Relaxed structures from a DFT study of CH3CH(CH2)NC adsorbed on Ni(111)

They can include metastable forms and reference structures, such as a clean host or a free molecule. Learned potentials proposed many of the starting structures, and made any amorphous part.

A slab (C4H6NNi64, net moment 38.2 μB), relaxed in rev-vdW-DF2 with the first 32 atoms held:
75
Lattice="9.8909 0 0 -4.9455 8.5658 0 0 0 25" pbc="T T F"
Ni 0 0 6
Ni 2.473 0 6
Ni 4.946 0 6
Ni 7.418 0 6
Ni -1.236 2.141 6
Ni 1.236 2.141 6
Ni 3.709 2.141 6
Ni 6.182 2.141 6
Ni -2.473 4.283 6
Ni 0 4.283 6
Ni 2.473 4.283 6
Ni 4.946 4.283 6
Ni -3.709 6.424 6
Ni -1.236 6.424 6
Ni 1.236 6.424 6
Ni 3.709 6.424 6
Ni 0 1.428 8.019
Ni 2.473 1.428 8.019
Ni 4.946 1.428 8.019
Ni 7.418 1.428 8.019
Ni -1.236 3.569 8.019
Ni 1.236 3.569 8.019
Ni 3.709 3.569 8.019
Ni 6.182 3.569 8.019
Ni -2.473 5.71 8.019
Ni 0 5.71 8.019
Ni 2.473 5.71 8.019
Ni 4.946 5.71 8.019
Ni -3.709 7.852 8.019
Ni -1.236 7.852 8.019
Ni 1.236 7.852 8.019
Ni 3.709 7.852 8.019
Ni 1.246 0.706 10.037
Ni 6.183 0.709 10.031
Ni -0.004 2.859 10.01
Ni 2.478 2.855 10.011
Ni 4.946 2.85 10.021
Ni 7.418 2.851 10.024
Ni -1.234 4.998 10.025
Ni 1.252 4.986 10.05
Ni 3.706 4.987 10.044
Ni 6.18 4.998 10.024
Ni -2.467 7.145 10.035
Ni 0.007 7.133 10.028
Ni 2.477 7.133 10.03
Ni 4.947 7.141 10.045
Ni 3.7 0.702 10.052
Ni 8.674 0.703 10.055
Ni 3.735 2.135 12.042
Ni 6.186 2.132 12.025
Ni 1.187 2.159 11.99
Ni 8.628 2.151 12.017
Ni -0.027 4.303 12.018
Ni 4.973 4.288 12.023
Ni 7.42 4.277 12.024
Ni -1.225 6.424 12.022
Ni 1.245 6.418 12.034
Ni 3.702 6.412 12.026
Ni 6.193 6.391 12.008
Ni 0.006 8.557 12.025
Ni 2.474 8.557 12.032
Ni 0.011 0.011 12.109
Ni -2.493 8.543 12.144
Ni 2.482 4.266 12.163
C 2.464 2.775 13.332
C -3.441 8.532 13.891
H 0.38 0.131 13.956
H -3.301 7.516 14.304
N 2.181 2.34 14.457
C 2.128 0.959 14.918
H 3.176 0.642 15.077
H 0.332 1.222 16.104
C 1.373 0.895 16.246
H -3.576 8.435 16.638
H 1.845 1.556 16.986

A slab (C4H6NNi64, net moment 38.1 μB), relaxed in rev-vdW-DF2 with the first 32 atoms held:
75
Lattice="9.8909 0 0 -4.9455 8.5658 0 0 0 25" pbc="T T F"
Ni 0 0 6
Ni 2.473 0 6
Ni 4.946 0 6
Ni 7.418 0 6
Ni -1.236 2.141 6
Ni 1.236 2.141 6
Ni 3.709 2.141 6
Ni 6.182 2.141 6
Ni -2.473 4.283 6
Ni 0 4.283 6
Ni 2.473 4.283 6
Ni 4.946 4.283 6
Ni -3.709 6.424 6
Ni -1.236 6.424 6
Ni 1.236 6.424 6
Ni 3.709 6.424 6
Ni 0 1.428 8.019
Ni 2.473 1.428 8.019
Ni 4.946 1.428 8.019
Ni 7.418 1.428 8.019
Ni -1.236 3.569 8.019
Ni 1.236 3.569 8.019
Ni 3.709 3.569 8.019
Ni 6.182 3.569 8.019
Ni -2.473 5.71 8.019
Ni 0 5.71 8.019
Ni 2.473 5.71 8.019
Ni 4.946 5.71 8.019
Ni -3.709 7.852 8.019
Ni -1.236 7.852 8.019
Ni 1.236 7.852 8.019
Ni 3.709 7.852 8.019
Ni 1.243 0.715 10.032
Ni 3.729 0.699 10.05
Ni 6.186 0.702 10.043
Ni 2.479 2.845 10.025
Ni 4.95 2.852 10.023
Ni 7.427 2.851 10.029
Ni -1.224 4.992 10.031
Ni 1.239 4.99 10.024
Ni 3.713 4.995 10.024
Ni 6.192 4.997 10.029
Ni -2.463 7.139 10.024
Ni 0.005 7.145 10.031
Ni 2.485 7.141 10.02
Ni 4.957 7.142 10.026
Ni 8.648 0.708 10.06
Ni 0.006 2.866 10.051
Ni 1.243 2.142 12.033
Ni 3.712 2.137 12.022
Ni -1.22 2.151 12.032
Ni 6.188 2.166 12.009
Ni 2.51 4.256 12.016
Ni 4.954 4.284 12.025
Ni 7.403 4.27 12.025
Ni -3.701 6.427 12.024
Ni -1.252 6.419 12.043
Ni 1.291 6.401 11.999
Ni 3.744 6.416 12.01
Ni -4.932 8.565 12.034
Ni -2.462 8.563 12.022
Ni 2.474 8.56 12.097
Ni 4.979 0.023 12.154
Ni 0.003 4.288 12.163
C 0.016 5.765 13.338
C 0.958 8.561 13.917
H 2.072 8.367 13.983
H 5.779 1.013 14.33
N 0.263 6.198 14.473
C 0.295 7.581 14.928
H -0.76 7.893 15.044
H 2.041 7.339 16.195
C 0.993 7.659 16.287
H 5.917 0.123 16.668
H 0.491 7.004 17.012

A slab (C4H6NNi64, net moment 38 μB), relaxed in rev-vdW-DF2 with the first 32 atoms held:
75
Lattice="9.8909 0 0 -4.9455 8.5658 0 0 0 25" pbc="T T F"
Ni 0 0 6
Ni 2.473 0 6
Ni 4.946 0 6
Ni 7.418 0 6
Ni -1.236 2.141 6
Ni 1.236 2.141 6
Ni 3.709 2.141 6
Ni 6.182 2.141 6
Ni -2.473 4.283 6
Ni 0 4.283 6
Ni 2.473 4.283 6
Ni 4.946 4.283 6
Ni -3.709 6.424 6
Ni -1.236 6.424 6
Ni 1.236 6.424 6
Ni 3.709 6.424 6
Ni 0 1.428 8.019
Ni 2.473 1.428 8.019
Ni 4.946 1.428 8.019
Ni 7.418 1.428 8.019
Ni -1.236 3.569 8.019
Ni 1.236 3.569 8.019
Ni 3.709 3.569 8.019
Ni 6.182 3.569 8.019
Ni -2.473 5.71 8.019
Ni 0 5.71 8.019
Ni 2.473 5.71 8.019
Ni 4.946 5.71 8.019
Ni -3.709 7.852 8.019
Ni -1.236 7.852 8.019
Ni 1.236 7.852 8.019
Ni 3.709 7.852 8.019
Ni 1.246 0.711 10.028
Ni 3.709 0.712 10.034
Ni 6.182 0.708 10.025
Ni 8.661 0.707 10.027
Ni 0.006 2.854 10.025
Ni 2.48 2.867 10.045
Ni 4.949 2.856 10.024
Ni 7.422 2.854 10.027
Ni -1.225 4.995 10.03
Ni 3.703 4.987 10.042
Ni 6.186 4.997 10.033
Ni -2.48 7.125 10.05
Ni 0.003 7.129 10.031
Ni 2.475 7.133 10.018
Ni 4.954 7.131 10.028
Ni 1.259 4.987 10.053
Ni 0.007 0.025 12.022
Ni 7.418 0.005 12.015
Ni -1.231 2.137 12.026
Ni 1.237 2.133 12.015
Ni 3.718 2.127 12.02
Ni 6.195 2.128 12.017
Ni -2.437 4.264 12.023
Ni 0.01 4.281 12.026
Ni 4.968 4.259 12.047
Ni -1.234 6.419 12.032
Ni 1.241 6.423 12.022
Ni 3.701 6.447 12.024
Ni -2.469 8.554 12.029
Ni 0.005 8.559 12.028
Ni 2.471 4.257 12.23
Ni -3.704 6.419 12.152
C 4.933 5.718 13.36
C 2.72 3.913 14.157
H 3.352 3.009 14.252
H 2.095 6.682 14.367
N 4.585 5.54 14.532
H 1.724 3.648 14.552
C 3.322 5.022 15.041
C 2.368 6.186 15.317
H 1.451 5.813 15.794
H 3.555 4.549 16.015
H 2.838 6.933 15.971

A slab (C4H6NNi64, net moment 38.2 μB), relaxed in rev-vdW-DF2 with the first 32 atoms held:
75
Lattice="9.8909 0 0 -4.9455 8.5658 0 0 0 25" pbc="T T F"
Ni 0 0 6
Ni 2.473 0 6
Ni 4.946 0 6
Ni 7.418 0 6
Ni -1.236 2.141 6
Ni 1.236 2.141 6
Ni 3.709 2.141 6
Ni 6.182 2.141 6
Ni -2.473 4.283 6
Ni 0 4.283 6
Ni 2.473 4.283 6
Ni 4.946 4.283 6
Ni -3.709 6.424 6
Ni -1.236 6.424 6
Ni 1.236 6.424 6
Ni 3.709 6.424 6
Ni 0 1.428 8.019
Ni 2.473 1.428 8.019
Ni 4.946 1.428 8.019
Ni 7.418 1.428 8.019
Ni -1.236 3.569 8.019
Ni 1.236 3.569 8.019
Ni 3.709 3.569 8.019
Ni 6.182 3.569 8.019
Ni -2.473 5.71 8.019
Ni 0 5.71 8.019
Ni 2.473 5.71 8.019
Ni 4.946 5.71 8.019
Ni -3.709 7.852 8.019
Ni -1.236 7.852 8.019
Ni 1.236 7.852 8.019
Ni 3.709 7.852 8.019
Ni 1.245 0.712 10.018
Ni 6.185 0.711 10.025
Ni 8.663 0.714 10.027
Ni 2.49 2.847 10.043
Ni 4.938 2.847 10.044
Ni 0.007 2.858 10.028
Ni 7.421 2.857 10.028
Ni 1.24 4.991 10.032
Ni 3.712 4.991 10.024
Ni 6.188 4.99 10.034
Ni -2.462 7.137 10.032
Ni 0.001 7.139 10.03
Ni 2.477 7.132 10.027
Ni 4.955 7.133 10.025
Ni 3.713 0.73 10.051
Ni -1.218 4.989 10.051
Ni 1.227 2.113 12.03
Ni 6.197 2.135 12.015
Ni 8.635 2.127 12.02
Ni -2.46 4.284 12.03
Ni 2.487 4.305 12.047
Ni 4.958 4.286 12.02
Ni -3.7 6.424 12.029
Ni -1.23 6.421 12.032
Ni 3.72 6.432 12.017
Ni 1.24 6.453 12.023
Ni -2.466 8.563 12.021
Ni 0.004 8.565 12.025
Ni 2.481 8.562 12.026
Ni 4.947 8.555 12.014
Ni 0.01 4.28 12.148
Ni 3.743 2.141 12.225
C 1.237 3.546 13.364
C 3.928 2.553 14.147
H 4.387 3.558 14.236
H 1.853 0.613 14.382
H 4.664 1.833 14.542
N 1.581 3.337 14.531
C 2.671 2.514 15.038
C 2.155 1.103 15.326
H 2.948 0.502 15.794
H 1.281 1.132 15.991
H 2.968 2.959 16.008

A slab (C4H6NNi64, net moment 38.3 μB), relaxed in rev-vdW-DF2 with the first 32 atoms held:
75
Lattice="9.8909 0 0 -4.9455 8.5658 0 0 0 25" pbc="T T F"
Ni 0 0 6
Ni 2.473 0 6
Ni 4.946 0 6
Ni 7.418 0 6
Ni -1.236 2.141 6
Ni 1.236 2.141 6
Ni 3.709 2.141 6
Ni 6.182 2.141 6
Ni -2.473 4.283 6
Ni 0 4.283 6
Ni 2.473 4.283 6
Ni 4.946 4.283 6
Ni -3.709 6.424 6
Ni -1.236 6.424 6
Ni 1.236 6.424 6
Ni 3.709 6.424 6
Ni 0 1.428 8.019
Ni 2.473 1.428 8.019
Ni 4.946 1.428 8.019
Ni 7.418 1.428 8.019
Ni -1.236 3.569 8.019
Ni 1.236 3.569 8.019
Ni 3.709 3.569 8.019
Ni 6.182 3.569 8.019
Ni -2.473 5.71 8.019
Ni 0 5.71 8.019
Ni 2.473 5.71 8.019
Ni 4.946 5.71 8.019
Ni -3.709 7.852 8.019
Ni -1.236 7.852 8.019
Ni 1.236 7.852 8.019
Ni 3.709 7.852 8.019
Ni 1.232 0.707 10.045
Ni 3.713 0.713 10.03
Ni 6.188 0.73 10.049
Ni 8.662 0.711 10.015
Ni 2.481 2.849 10.03
Ni 4.964 2.845 10.048
Ni 7.414 2.844 10.049
Ni 0.004 2.85 10.027
Ni -1.235 4.99 10.033
Ni 1.244 4.993 10.025
Ni 3.717 4.994 10.025
Ni 6.186 4.996 10.027
Ni -2.468 7.137 10.029
Ni 0.008 7.142 10.03
Ni 2.479 7.138 10.02
Ni 4.95 7.147 10.044
Ni 3.715 2.137 12.028
Ni -1.214 2.16 12.041
Ni 1.27 2.153 12.024
Ni -2.463 4.293 12.024
Ni 0.014 4.292 12.021
Ni 2.477 4.282 12.027
Ni 4.942 4.287 12.014
Ni -3.701 6.431 12.026
Ni -1.231 6.427 12.03
Ni 1.237 6.414 12.017
Ni 3.716 6.394 12.019
Ni 2.463 8.539 12.026
Ni -2.469 8.56 12.03
Ni 0.001 8.564 12.025
Ni 0.002 0 12.15
Ni 6.175 2.164 12.225
C 8.638 0.705 13.361
C 6.436 2.528 14.148
H 7.074 3.431 14.237
H 0.859 8.327 14.383
N 8.296 0.9 14.53
H 5.442 2.804 14.542
C 7.035 1.425 15.041
C 6.079 0.266 15.328
H 5.163 0.644 15.804
H 7.272 1.905 16.01
H 1.603 8.09 15.989
